Relaxed crystal structures

Mo2O3 (R-3c), relaxed in HSE06:
{"group": "R-3c", "cell": {"a": 4.774, "c": 16.313}, "sites": [["Mo", "12c", 0, 0, 0.3376], ["O", "18e", 0.3301, 0, 0.25]]}

Mg6Mo2O9 (P-31m), relaxed in r2SCAN+U:
{"group": "P-31m", "cell": {"a": 5.162, "c": 7.49}, "sites": [["Mo", "2c", "1/3", "2/3", 0], ["Mg", "6k", 0.6727, 0, 0.3378], ["O", "6k", 0.3512, 0, 0.1816], ["O", "1b", 0, 0, 0.5], ["O", "2d", "1/3", "2/3", 0.5]]}

Mg7Mo2O10 (C2), relaxed in r2SCAN+U:
{"group": "C2", "cell": {"a": 10.463, "b": 6.018, "c": 12.931, "beta": 105.77}, "sites": [["Mg", "4c", 0.0465, 0, 0.4002], ["Mg", "4c", 0.0469, 0.5175, 0.4005], ["Mg", "4c", 0.0961, 0.263, 0.778], ["Mg", "4c", 0.1563, 0.0013, 0.2228], ["Mg", "4c", 0.1593, 0.5095, 0.2219], ["Mg", "4c", 0.1943, 0.7588, 0.5995], ["Mg", "4c", 0.1971, 0.2585, 0.5904], ["Mo", "2a", 0, 0.2503, 0], ["Mo", "2a", 0, 0.7495, 0], ["Mo", "4c", 0.2498, 0.5322, 0.9987], ["O", "2b", 0, 0.2593, 0.5], ["O", "2b", 0, 0.759, 0.5], ["O", "4c", 0.0495, 0.0068, 0.9016], ["O", "4c", 0.0502, 0.4949, 0.9009], ["O", "4c", 0.099, 0.2574, 0.2995], ["O", "4c", 0.1106, 0.7559, 0.3086], ["O", "4c", 0.1515, 0.023, 0.6917], ["O", "4c", 0.1528, 0.4979, 0.6913], ["O", "4c", 0.1944, 0.2835, 0.0983], ["O", "4c", 0.1998, 0.7777, 0.103], ["O", "4c", 0.2497, 0.0081, 0.5]]}

Mo2O3 (Immm), relaxed in r2SCAN+U:
{"group": "Immm", "cell": {"a": 3.25, "b": 4.209, "c": 9.144}, "sites": [["Mo", "4i", 0, 0, 0.1523], ["O", "2b", 0, 0.5, 0.5], ["O", "4j", 0.5, 0, 0.305]]}

Mg15Mo4O21 (C2/m), relaxed in r2SCAN+U:
{"group": "C2/m", "cell": {"a": 5.167, "b": 8.934, "c": 17.518, "beta": 96.08}, "sites": [["Mo", "8j", 0.3488, 0.3408, 0.0761], ["Mg", "4i", 0.0743, 0, 0.222], ["Mg", "8j", 0.5613, 0.1633, 0.2211], ["Mg", "4i", 0.7847, 0, 0.3606], ["Mg", "8j", 0.7824, 0.3324, 0.3608], ["Mg", "2d", 0, 0.5, 0.5], ["Mg", "4h", 0, 0.1666, 0.5], ["O", "2a", 0, 0, 0], ["O", "4g", 0, 0.3127, 0], ["O", "4i", 0.7257, 0, 0.1566], ["O", "8j", 0.1999, 0.1776, 0.1531], ["O", "4i", 0.4235, 0, 0.2903], ["O", "8j", 0.4253, 0.333, 0.2916], ["O", "4i", 0.1421, 0, 0.4304], ["O", "8j", 0.1413, 0.3337, 0.4304]]}

Mo2O3 (P63/mcm), relaxed in r2SCAN+U:
{"group": "P6_3/mcm", "cell": {"a": 5.038, "c": 5.618}, "sites": [["Mo", "4d", "1/3", "2/3", 0], ["O", "6g", 0.3535, 0, 0.25]]}

Mg15Mo4O21 (P63/mcm), relaxed in r2SCAN+U:
{"group": "P6_3/mcm", "cell": {"a": 5.151, "c": 35.108}, "sites": [["Mo", "8h", "1/3", "2/3", 0.2106], ["Mg", "2b", 0, 0, 0], ["Mg", "4d", "1/3", "2/3", 0], ["Mg", "12k", 0.6649, 0, 0.0691], ["Mg", "12k", 0.3255, 0, 0.1383], ["O", "12k", 0.3328, 0, 0.0346], ["O", "4e", 0, 0, 0.1041], ["O", "8h", "1/3", "2/3", 0.1035], ["O", "12k", 0.6489, 0, 0.1717], ["O", "6g", 0.3608, 0, 0.25]]}
